Relaxed structures: F-43m LuNiSb(110) on Fm-3m K2O(110)

3 cells of LuNiSb(110) on 3 of K2O(110), with [1-1-2] along [1-1-2]; the film is strained by +2.1% and +2.1% in the plane and −1.4% along its normal. The learned potential PET-MAD placed the film on the substrate, for up to three pairs of terminations. DFT then relaxed up to 6 Å on each side of the interface, with the rest of the substrate held and the rest of the film rigid, and the same atoms of each slab alone.

The interface (54 K, 33 Lu, 33 Ni, 27 O and 33 Sb atoms), relaxed in r2SCAN+rVV10:
180
Lattice="4.477 6.3315 0 -8.9541 6.3315 0 0 0 56" pbc="T T F"
K -6.712 4.839 6.623
K -2.235 4.839 6.623
K 2.242 4.839 6.623
K -6.715 7.825 6.625
K -2.237 7.825 6.625
K 2.24 7.825 6.625
O -4.48 6.33 6.902
O -0.002 6.33 6.902
O 4.475 6.33 6.902
O -2.243 3.165 8.816
O 2.234 3.165 8.816
O -2.243 9.497 8.816
K -0.002 1.598 8.949
K -4.479 7.929 8.949
K -0.002 7.929 8.949
K -4.476 4.733 8.953
K 0.001 4.733 8.953
K -4.476 11.064 8.953
O 0 0 11.165
K -2.239 1.583 11.165
K -6.716 4.749 11.165
K -2.239 4.749 11.165
K 2.239 4.749 11.165
O -4.477 6.332 11.165
O 0 6.332 11.165
K -6.716 7.914 11.165
K -2.239 7.914 11.165
K 0 1.583 13.403
O -2.239 3.166 13.403
O 2.239 3.166 13.403
K -4.477 4.749 13.403
K 0 4.749 13.403
K -4.477 7.914 13.403
K 0 7.914 13.403
O -2.239 9.497 13.403
K -4.477 11.08 13.403
O 0 0 15.642
K -2.239 1.583 15.642
K -6.716 4.749 15.642
K -2.239 4.749 15.642
K 2.239 4.749 15.642
O -4.477 6.332 15.642
O 0 6.332 15.642
K -6.716 7.914 15.642
K -2.239 7.914 15.642
K 0 1.583 17.88
O -2.239 3.166 17.88
O 2.239 3.166 17.88
K -4.477 4.749 17.88
K 0 4.749 17.88
K -4.477 7.914 17.88
K 0 7.914 17.88
O -2.239 9.497 17.88
K -4.477 11.08 17.88
O -4.469 12.648 19.928
K -6.669 4.715 20.13
K 2.174 4.769 20.083
K -6.633 7.896 20.061
K 2.184 7.952 20.09
K -2.265 4.808 20.181
O 0.04 6.342 20.236
K -2.192 7.88 20.228
O -4.507 6.337 20.253
K 0.076 1.673 21.92
K -4.559 10.999 22.023
O 2.227 3.16 22.349
O -2.259 3.357 22.354
O -2.193 9.316 22.442
K 0.013 4.731 22.51
K -4.531 7.947 22.512
K -4.581 4.744 22.581
K 0.224 7.992 22.579
O 0.024 0.055 23.773
K -1.442 1.95 24.439
K -2.847 10.937 24.507
K -7.006 7.74 24.733
K 2.606 5.297 24.949
K -1.905 8.052 24.885
K -3.048 4.168 25.398
O -5.173 5.69 25.388
O 0.674 7.734 25.394
Lu -5.323 5.582 27.387
Lu 0.653 7.558 27.394
Sb -0.729 2.349 27.684
Sb -3.837 10.723 27.66
Sb -2.218 6.531 27.776
Ni -0.052 4.914 27.865
Ni -7.589 7.053 27.885
Ni -1.625 9.182 27.853
Lu 2.136 3.332 27.951
Sb -4.486 3.403 29.732
Sb 1.452 5.564 29.832
Lu -0.07 0.193 29.865
Ni -2.308 1.793 29.861
Lu -1.558 4.41 29.88
Ni -3.788 6.001 29.871
Sb -5.963 7.52 29.853
Lu -3.039 8.648 29.858
Ni -5.284 10.227 29.91
Sb -0.778 2.318 32.003
Lu 2.18 3.372 31.995
Ni -0.019 4.978 32.015
Lu -5.262 5.454 31.994
Sb -2.274 6.541 32.006
Ni -7.483 7.071 32.012
Lu 0.688 7.621 31.979
Ni -1.513 9.184 32.003
Sb -3.756 10.761 32.019
Lu -0.04 0.208 34.153
Ni -2.264 1.798 34.153
Sb -4.501 3.38 34.152
Lu -1.532 4.429 34.153
Sb 1.469 5.49 34.152
Ni -3.756 6.019 34.153
Sb -5.993 7.601 34.152
Lu -3.025 8.65 34.153
Ni -5.248 10.241 34.153
Sb -0.77 2.324 36.312
Lu 2.199 3.374 36.314
Ni -0.025 4.964 36.314
Lu -5.263 5.485 36.314
Sb -2.262 6.545 36.312
Ni -7.487 7.075 36.314
Lu 0.706 7.595 36.314
Ni -1.518 9.185 36.314
Sb -3.754 10.766 36.312
Lu -0.04 0.208 38.474
Ni -2.264 1.798 38.474
Sb -4.501 3.38 38.472
Lu -1.532 4.429 38.474
Sb 1.469 5.49 38.472
Ni -3.756 6.019 38.474
Sb -5.993 7.601 38.472
Lu -3.025 8.65 38.474
Ni -5.248 10.241 38.474
Sb -0.77 2.324 40.633
Lu 2.199 3.374 40.635
Ni -0.025 4.964 40.634
Lu -5.263 5.485 40.635
Sb -2.262 6.545 40.633
Ni -7.487 7.075 40.634
Lu 0.706 7.595 40.635
Ni -1.518 9.185 40.634
Sb -3.754 10.766 40.633
Lu -0.04 0.208 42.795
Ni -2.264 1.798 42.795
Sb -4.501 3.38 42.793
Lu -1.532 4.429 42.795
Sb 1.469 5.49 42.793
Ni -3.756 6.019 42.795
Sb -5.993 7.601 42.793
Lu -3.025 8.65 42.795
Ni -5.248 10.241 42.795
Sb -0.775 2.322 44.947
Lu 2.193 3.373 44.944
Lu -5.268 5.483 44.944
Sb -2.267 6.543 44.947
Lu 0.701 7.594 44.944
Sb -3.759 10.764 44.947
Ni -0.021 4.963 44.953
Ni -7.483 7.073 44.953
Ni -1.514 9.184 44.953
Lu -0.05 0.202 47.123
Ni -2.286 1.789 47.104
Sb -4.493 3.383 47.114
Lu -1.542 4.423 47.123
Sb 1.477 5.494 47.114
Ni -3.778 6.01 47.104
Sb -5.985 7.604 47.114
Lu -3.035 8.644 47.123
Ni -5.271 10.231 47.104
Ni -0.067 4.946 49.111
Ni -7.529 7.056 49.111
Ni -1.559 9.167 49.111
Sb -0.745 2.331 49.348
Lu 2.202 3.377 49.254
Lu -5.26 5.488 49.254
Sb -2.237 6.552 49.348
Lu 0.709 7.598 49.254
Sb -3.729 10.773 49.348

The strained slab of F-43m LuNiSb(110) alone (33 Lu, 33 Ni and 33 Sb atoms), relaxed in r2SCAN+rVV10:
99
Lattice="4.477 6.3315 0 -8.9541 6.3315 0 0 0 35.84" pbc="T T F"
Sb -0.764 2.319 7.052
Sb -2.256 6.54 7.052
Sb -3.749 10.761 7.052
Lu 2.178 3.36 7.19
Lu -5.284 5.471 7.19
Lu 0.686 7.581 7.19
Ni -0.055 4.944 7.329
Ni -7.517 7.054 7.329
Ni -1.548 9.165 7.329
Lu -0.057 0.197 9.274
Ni -2.329 1.771 9.303
Sb -4.493 3.376 9.288
Lu -1.55 4.418 9.274
Sb 1.477 5.487 9.288
Ni -3.821 5.992 9.303
Sb -5.985 7.597 9.288
Lu -3.042 8.639 9.274
Ni -5.313 10.213 9.303
Sb -0.783 2.314 11.446
Lu 2.18 3.364 11.448
Lu -5.282 5.474 11.448
Sb -2.276 6.535 11.446
Lu 0.687 7.585 11.448
Sb -3.768 10.756 11.446
Ni -0.025 4.96 11.454
Ni -7.487 7.07 11.454
Ni -1.517 9.181 11.454
Lu -0.046 0.202 13.601
Ni -2.27 1.793 13.601
Sb -4.507 3.374 13.6
Lu -1.538 4.423 13.601
Sb 1.463 5.484 13.6
Ni -3.762 6.013 13.601
Sb -5.999 7.595 13.6
Lu -3.031 8.644 13.601
Ni -5.254 10.235 13.601
Sb -0.776 2.318 15.76
Lu 2.193 3.368 15.761
Ni -0.031 4.958 15.761
Lu -5.269 5.479 15.761
Sb -2.268 6.539 15.76
Ni -7.493 7.069 15.761
Lu 0.7 7.589 15.761
Ni -1.524 9.179 15.761
Sb -3.761 10.76 15.76
Lu -0.046 0.202 17.922
Ni -2.27 1.793 17.922
Sb -4.507 3.374 17.92
Lu -1.538 4.423 17.922
Sb 1.463 5.484 17.92
Ni -3.762 6.013 17.922
Sb -5.999 7.595 17.92
Lu -3.031 8.644 17.922
Ni -5.254 10.235 17.922
Sb -0.776 2.318 20.081
Lu 2.193 3.368 20.082
Ni -0.031 4.958 20.082
Lu -5.269 5.479 20.082
Sb -2.268 6.539 20.081
Ni -7.493 7.069 20.082
Lu 0.7 7.589 20.082
Ni -1.524 9.179 20.082
Sb -3.761 10.76 20.081
Lu -0.046 0.202 22.243
Ni -2.27 1.793 22.243
Sb -4.507 3.374 22.241
Lu -1.538 4.423 22.243
Sb 1.463 5.484 22.241
Ni -3.762 6.013 22.243
Sb -5.999 7.595 22.241
Lu -3.031 8.644 22.243
Ni -5.254 10.235 22.243
Sb -0.781 2.316 24.395
Lu 2.187 3.367 24.392
Ni -0.027 4.957 24.401
Lu -5.275 5.477 24.392
Sb -2.273 6.537 24.395
Ni -7.489 7.067 24.401
Lu 0.695 7.588 24.392
Ni -1.52 9.178 24.401
Sb -3.765 10.758 24.395
Lu -0.056 0.196 26.571
Ni -2.292 1.783 26.552
Sb -4.499 3.377 26.562
Lu -1.548 4.417 26.571
Sb 1.471 5.488 26.562
Ni -3.784 6.004 26.552
Sb -5.991 7.598 26.562
Lu -3.041 8.638 26.571
Ni -5.277 10.225 26.552
Ni -0.073 4.94 28.559
Ni -7.535 7.05 28.559
Ni -1.565 9.161 28.559
Lu 2.196 3.371 28.702
Lu -5.266 5.482 28.702
Lu 0.703 7.592 28.702
Sb -0.751 2.325 28.796
Sb -2.243 6.546 28.796
Sb -3.735 10.767 28.796
